Relaxed structures: YOI on MoSi2N4

In the stack, the two sheets are strained by up to about 3% to share a cell.

The stack (I14Mo15N60O14Si30Y14), relaxed in r2SCAN+rVV10:
147
Lattice="8.719 0 0 1.6 12.396 0 0 0 30.5082" pbc="T T F"
N 1.467 0.832 6.999
N 4.373 0.832 6.999
N 7.279 0.832 6.999
N 2.95 3.311 6.999
N 5.856 3.311 6.999
N 8.762 3.311 6.999
N 1.526 5.79 6.999
N 4.432 5.79 6.999
N 7.339 5.79 6.999
N 3.008 8.269 6.999
N 5.915 8.269 6.999
N 8.821 8.269 6.999
N 1.585 10.748 6.999
N 4.491 10.748 6.999
N 7.397 10.748 6.999
Si 2.924 1.65 7.497
Si 5.83 1.65 7.497
Si 8.736 1.65 7.497
Si 1.501 4.129 7.496
Si 4.407 4.129 7.496
Si 7.313 4.129 7.496
Si 2.983 6.608 7.496
Si 5.89 6.608 7.496
Si 8.796 6.608 7.496
Si 1.559 9.088 7.497
Si 4.465 9.088 7.497
Si 7.372 9.088 7.497
Si 3.042 11.567 7.497
Si 5.948 11.567 7.496
Si 8.854 11.567 7.496
N 2.925 1.652 9.231
N 5.831 1.652 9.231
N 8.738 1.652 9.23
N 1.501 4.131 9.23
N 4.407 4.131 9.23
N 7.314 4.131 9.23
N 2.984 6.61 9.23
N 5.89 6.61 9.23
N 8.797 6.61 9.23
N 1.56 9.089 9.231
N 4.466 9.089 9.23
N 7.372 9.089 9.23
N 3.043 11.569 9.23
N 5.949 11.569 9.23
N 8.856 11.569 9.23
Mo 1.48 2.476 10.479
Mo 4.386 2.476 10.479
Mo 7.292 2.476 10.479
Mo 2.962 4.955 10.479
Mo 5.869 4.955 10.479
Mo 8.775 4.955 10.479
Mo 1.539 7.434 10.479
Mo 4.445 7.434 10.479
Mo 7.351 7.434 10.479
Mo 3.021 9.913 10.479
Mo 5.927 9.913 10.479
Mo 8.834 9.913 10.479
Mo 4.504 12.392 10.479
Mo 7.41 12.393 10.479
Mo 10.316 12.392 10.479
N 2.925 1.652 11.728
N 5.831 1.652 11.728
N 8.738 1.652 11.727
N 1.501 4.131 11.727
N 4.408 4.131 11.728
N 7.314 4.131 11.728
N 2.984 6.61 11.727
N 5.89 6.61 11.728
N 8.797 6.61 11.728
N 1.559 9.09 11.728
N 4.466 9.089 11.727
N 7.372 9.09 11.728
N 3.043 11.569 11.728
N 5.949 11.569 11.727
N 8.856 11.568 11.727
Si 5.83 1.65 13.461
Si 8.736 1.65 13.46
Si 2.924 1.65 13.462
Si 1.5 4.129 13.461
Si 4.406 4.129 13.461
Si 7.313 4.129 13.461
Si 2.983 6.609 13.461
Si 5.889 6.609 13.462
Si 8.796 6.609 13.462
Si 1.559 9.087 13.462
Si 4.466 9.088 13.46
Si 7.371 9.088 13.461
Si 3.042 11.567 13.462
Si 5.948 11.567 13.461
Si 8.854 11.567 13.46
N 1.466 0.832 13.959
N 4.373 0.831 13.96
N 7.279 0.831 13.952
N 2.948 3.311 13.956
N 5.856 3.311 13.96
N 8.762 3.309 13.957
N 1.526 5.79 13.959
N 4.431 5.789 13.957
N 7.339 5.79 13.959
N 3.01 8.269 13.956
N 5.914 8.27 13.959
N 8.82 8.269 13.959
N 1.584 10.748 13.96
N 4.492 10.747 13.957
N 7.398 10.75 13.955
I 7.275 1.056 17.523
I 3.768 2.826 17.521
I 8.977 4.598 17.52
I 5.471 6.369 17.52
I 1.96 8.139 17.52
I 7.172 9.908 17.521
I 3.664 11.681 17.521
Y 4.67 0.171 19.427
Y 1.161 1.941 19.427
Y 6.372 3.712 19.427
Y 2.864 5.483 19.427
Y 8.075 7.254 19.427
Y 4.567 9.025 19.427
Y 9.778 10.795 19.427
O 0.31 0.17 20.514
O 2.915 1.056 20.513
O 5.521 1.941 20.514
O 8.127 2.827 20.514
O 2.013 3.712 20.513
O 4.618 4.598 20.513
O 7.224 5.483 20.514
O 1.11 6.368 20.514
O 3.715 7.254 20.513
O 6.321 8.139 20.514
O 8.927 9.025 20.514
O 2.813 9.91 20.513
O 5.418 10.796 20.514
O 8.024 11.681 20.513
Y 7.275 1.056 21.6
Y 3.767 2.827 21.6
Y 8.978 4.597 21.6
Y 5.47 6.368 21.6
Y 1.961 8.139 21.6
Y 7.172 9.91 21.6
Y 3.664 11.681 21.6
I 4.67 0.17 23.507
I 1.161 1.941 23.507
I 6.372 3.712 23.507
I 2.864 5.483 23.507
I 8.075 7.254 23.507
I 4.567 9.025 23.507
I 9.778 10.795 23.507
